Relaxed structures: monolayer BiOBr on Bi(01-12)

The learned potential PET-MAD placed the sheet on the contact. DFT then relaxed the sheet and the contact's outer planes.

The sheet on a slab of the contact (Bi80Br26O26), relaxed in r2SCAN+rVV10:
132
Lattice="-11.6954 -7.7969 0 7.7969 -11.6954 0 0 0 29.5888" pbc="T T F"
Bi -2.787 -16.937 7.054
Bi 1.112 -14.338 7.054
Bi -2.316 -13.419 7.051
Bi -5.386 -13.038 7.054
Bi 5.01 -11.739 7.054
Bi 1.582 -10.82 7.051
Bi -1.487 -10.439 7.054
Bi -4.915 -9.521 7.051
Bi -7.985 -9.14 7.054
Bi 5.481 -8.221 7.051
Bi 2.411 -7.84 7.054
Bi -1.017 -6.922 7.051
Bi -4.086 -6.541 7.054
Bi -7.514 -5.622 7.051
Bi 2.882 -4.323 7.051
Bi -0.188 -3.942 7.054
Bi -3.616 -3.023 7.051
Bi 0.283 -0.424 7.051
Bi -3.107 -16.456 10.183
Bi 0.791 -13.857 10.183
Bi -2.278 -13.476 10.199
Bi -5.706 -12.557 10.183
Bi 4.69 -11.258 10.183
Bi 1.62 -10.877 10.199
Bi -1.808 -9.958 10.183
Bi -4.877 -9.577 10.199
Bi -8.305 -8.659 10.183
Bi 5.519 -8.278 10.199
Bi 2.091 -7.359 10.183
Bi -0.979 -6.978 10.199
Bi -4.407 -6.06 10.183
Bi -7.476 -5.679 10.199
Bi 2.92 -4.379 10.199
Bi -0.508 -3.461 10.183
Bi -3.578 -3.08 10.199
Bi 0.321 -0.481 10.199
Bi -2.858 -16.845 13.302
Bi -6.304 -15.848 13.331
Bi 1.03 -14.229 13.292
Bi -5.438 -12.932 13.319
Bi 4.938 -11.641 13.283
Bi 1.484 -10.631 13.332
Bi -1.544 -10.323 13.308
Bi -8.057 -9.045 13.317
Bi 2.364 -7.726 13.302
Bi -4.166 -6.436 13.305
Bi -0.262 -3.845 13.299
Bi -3.75 -2.855 13.337
Bi 0.16 -0.271 13.337
Bi -2.414 -13.237 13.353
Bi -5.03 -9.346 13.376
Bi -1.137 -6.746 13.358
Bi -7.639 -5.454 13.357
Bi 2.77 -4.156 13.356
Br -2.977 -15.178 16.884
Br 0.933 -15.178 16.91
Br -6.867 -11.279 16.884
Br -2.983 -11.275 16.895
Br 0.922 -11.297 16.91
Br 4.821 -11.27 16.904
Br -10.756 -7.374 16.911
Br -6.866 -7.375 16.885
Br -2.967 -7.392 16.903
Br 0.922 -7.381 16.887
Br 4.814 -7.371 16.917
Br -2.956 -3.489 16.9
Br 0.925 -3.467 16.906
Bi -4.918 -17.122 18.51
Bi -1.021 -17.128 18.502
Bi -4.921 -13.223 18.501
Bi -1.025 -13.228 18.507
Bi 2.875 -13.229 18.51
Bi -8.815 -9.328 18.503
Bi -4.921 -9.331 18.497
Bi -1.026 -9.328 18.505
Bi 2.874 -9.327 18.509
Bi -4.921 -5.435 18.507
Bi -1.022 -5.432 18.504
Bi 2.877 -5.429 18.505
Bi -1.019 -1.534 18.51
O -2.971 -17.124 19.75
O -6.872 -13.225 19.75
O -2.974 -13.228 19.749
O -8.818 -11.276 19.749
O -4.922 -11.278 19.748
O -6.869 -9.328 19.748
O -2.972 -9.331 19.749
O -4.92 -7.38 19.749
O -1.022 -7.382 19.75
O -6.868 -5.432 19.75
O -4.921 -15.176 19.751
O -1.023 -15.177 19.751
O 0.927 -13.23 19.752
O 4.827 -13.228 19.753
O -1.024 -11.281 19.75
O 2.875 -11.28 19.752
O 6.775 -11.275 19.752
O 0.925 -9.33 19.751
O 4.823 -9.328 19.752
O -8.816 -7.378 19.75
O 2.873 -7.378 19.75
O -2.969 -5.432 19.75
O 0.927 -5.43 19.751
O -4.918 -3.483 19.752
O -1.02 -3.48 19.751
O 0.929 -1.53 19.752
Bi -2.971 -15.176 21.006
Bi 0.926 -15.178 21.006
Bi -6.869 -11.277 21.004
Bi -2.973 -11.278 21.004
Bi 0.926 -11.278 21.006
Bi 4.826 -11.278 21.006
Bi -10.767 -7.379 21.006
Bi -6.869 -7.381 21.005
Bi -2.972 -7.381 21.004
Bi 0.926 -7.379 21.006
Bi 4.825 -7.378 21.005
Bi -2.971 -3.482 21.006
Bi 0.928 -3.481 21.005
Br -4.922 -17.124 22.592
Br -1.021 -17.125 22.592
Br -4.923 -13.227 22.592
Br -1.023 -13.228 22.592
Br 2.876 -13.229 22.592
Br -8.819 -9.327 22.592
Br -4.92 -9.329 22.592
Br -1.024 -9.331 22.592
Br 2.875 -9.329 22.592
Br -4.919 -5.432 22.592
Br -1.022 -5.431 22.592
Br 2.876 -5.43 22.592
Br -1.02 -1.531 22.592

The sheet on a slab of the contact (Bi98Br26O26), relaxed in r2SCAN+rVV10:
150
Lattice="-11.6954 -7.7969 0 7.7969 -11.6954 0 0 0 32.7938" pbc="T T F"
Bi -1.996 -13.9 6.806
Bi 1.903 -11.301 6.806
Bi -4.595 -10.002 6.806
Bi 5.801 -8.702 6.806
Bi -0.696 -7.403 6.806
Bi -7.193 -6.103 6.806
Bi 3.203 -4.804 6.806
Bi -3.295 -3.504 6.806
Bi 0.604 -0.905 6.806
Bi -2.824 -16.88 7.198
Bi 1.074 -14.281 7.198
Bi -5.423 -12.982 7.198
Bi 4.973 -11.682 7.198
Bi -1.525 -10.383 7.198
Bi -8.022 -9.083 7.198
Bi 2.373 -7.784 7.198
Bi -4.124 -6.484 7.198
Bi -0.225 -3.885 7.198
Bi -2.316 -13.419 9.834
Bi 1.582 -10.82 9.834
Bi -4.915 -9.521 9.834
Bi 5.481 -8.221 9.834
Bi -1.017 -6.922 9.834
Bi -7.514 -5.622 9.834
Bi 2.882 -4.323 9.834
Bi -3.616 -3.023 9.834
Bi 0.283 -0.424 9.834
Bi -2.787 -16.937 10.211
Bi 1.112 -14.338 10.211
Bi -5.386 -13.038 10.211
Bi 5.01 -11.739 10.211
Bi -1.487 -10.439 10.211
Bi -7.985 -9.14 10.211
Bi 2.411 -7.84 10.211
Bi -4.086 -6.541 10.211
Bi -0.188 -3.942 10.211
Bi -2.278 -13.476 13.372
Bi 1.62 -10.877 13.372
Bi -4.877 -9.577 13.372
Bi 5.519 -8.278 13.372
Bi -0.979 -6.978 13.372
Bi -7.476 -5.679 13.372
Bi 2.92 -4.379 13.372
Bi -3.578 -3.08 13.372
Bi 0.321 -0.481 13.372
Bi -3.107 -16.456 13.731
Bi 0.791 -13.857 13.731
Bi -5.706 -12.557 13.731
Bi 4.69 -11.258 13.731
Bi -1.808 -9.958 13.731
Bi -8.305 -8.659 13.731
Bi 2.091 -7.359 13.731
Bi -4.407 -6.06 13.731
Bi -0.508 -3.461 13.731
Bi -6.354 -15.781 16.399
Bi -2.473 -13.187 16.394
Bi -8.959 -11.886 16.401
Bi 1.437 -10.603 16.387
Bi -5.066 -9.28 16.394
Bi -1.15 -6.69 16.387
Bi -7.686 -5.4 16.404
Bi -3.788 -2.799 16.399
Bi 0.118 -0.192 16.411
Bi 0.952 -14.142 16.747
Bi -5.523 -12.82 16.749
Bi -1.618 -10.232 16.721
Bi 2.286 -7.662 16.745
Bi -4.192 -6.331 16.748
Bi -2.937 -16.73 16.768
Bi 4.861 -11.553 16.767
Bi -8.111 -8.933 16.769
Bi -0.305 -3.744 16.768
Br -5.616 -14.22 20.113
Br -1.71 -14.186 20.07
Br 2.21 -14.191 20.123
Br -9.538 -10.304 20.086
Br -5.612 -10.303 20.078
Br 2.174 -10.288 20.078
Br 6.096 -10.267 20.09
Br -9.5 -6.414 20.087
Br -5.651 -6.404 20.108
Br -1.727 -6.4 20.087
Br 2.17 -6.359 20.121
Br -1.741 -2.477 20.087
Br -1.723 -10.298 20.179
Bi -3.67 -16.143 21.694
Bi 0.227 -16.144 21.703
Bi -7.571 -12.24 21.706
Bi -3.67 -12.246 21.712
Bi 0.231 -12.244 21.714
Bi 4.131 -12.243 21.697
Bi -7.57 -8.342 21.693
Bi -3.675 -8.344 21.714
Bi 0.23 -8.34 21.716
Bi 4.131 -8.344 21.705
Bi -3.668 -4.442 21.707
Bi 0.23 -4.442 21.697
Bi 0.23 -0.547 21.697
O -3.667 -18.09 22.942
O -5.616 -16.141 22.944
O -1.714 -16.142 22.945
O -3.665 -14.195 22.95
O 6.078 -12.238 22.943
O -7.569 -10.298 22.947
O 4.129 -10.286 22.947
O -9.52 -8.346 22.942
O -5.622 -8.347 22.95
O -7.569 -6.398 22.944
O 4.127 -6.393 22.95
O -5.619 -4.446 22.95
O -1.726 -4.443 22.949
O 2.175 -4.442 22.945
O -3.667 -2.494 22.945
O 0.226 -2.493 22.944
O 0.232 -14.191 22.95
O -5.618 -12.244 22.95
O -1.718 -12.247 22.955
O 2.183 -12.239 22.951
O -3.673 -10.295 22.955
O 0.233 -10.293 22.955
O -1.721 -8.34 22.956
O 2.176 -8.341 22.952
O -3.672 -6.397 22.951
O 0.226 -6.391 22.951
Bi -5.617 -14.193 24.203
Bi -1.719 -14.196 24.206
Bi 2.18 -14.19 24.203
Bi -9.518 -10.29 24.2
Bi -5.623 -10.294 24.206
Bi -1.72 -10.293 24.208
Bi 2.183 -10.292 24.206
Bi 6.079 -10.293 24.199
Bi -9.518 -6.396 24.198
Bi -5.621 -6.395 24.204
Bi -1.721 -6.39 24.207
Bi 2.178 -6.391 24.204
Bi -1.719 -2.494 24.201
Br -3.668 -16.144 25.79
Br 0.232 -16.144 25.791
Br -7.571 -12.245 25.792
Br -3.668 -12.244 25.793
Br 0.231 -12.242 25.793
Br 4.131 -12.24 25.79
Br -7.572 -8.345 25.79
Br -3.671 -8.346 25.794
Br 0.228 -8.342 25.794
Br 4.13 -8.34 25.791
Br -3.673 -4.443 25.792
Br 0.227 -4.442 25.79
Br 0.229 -0.545 25.789
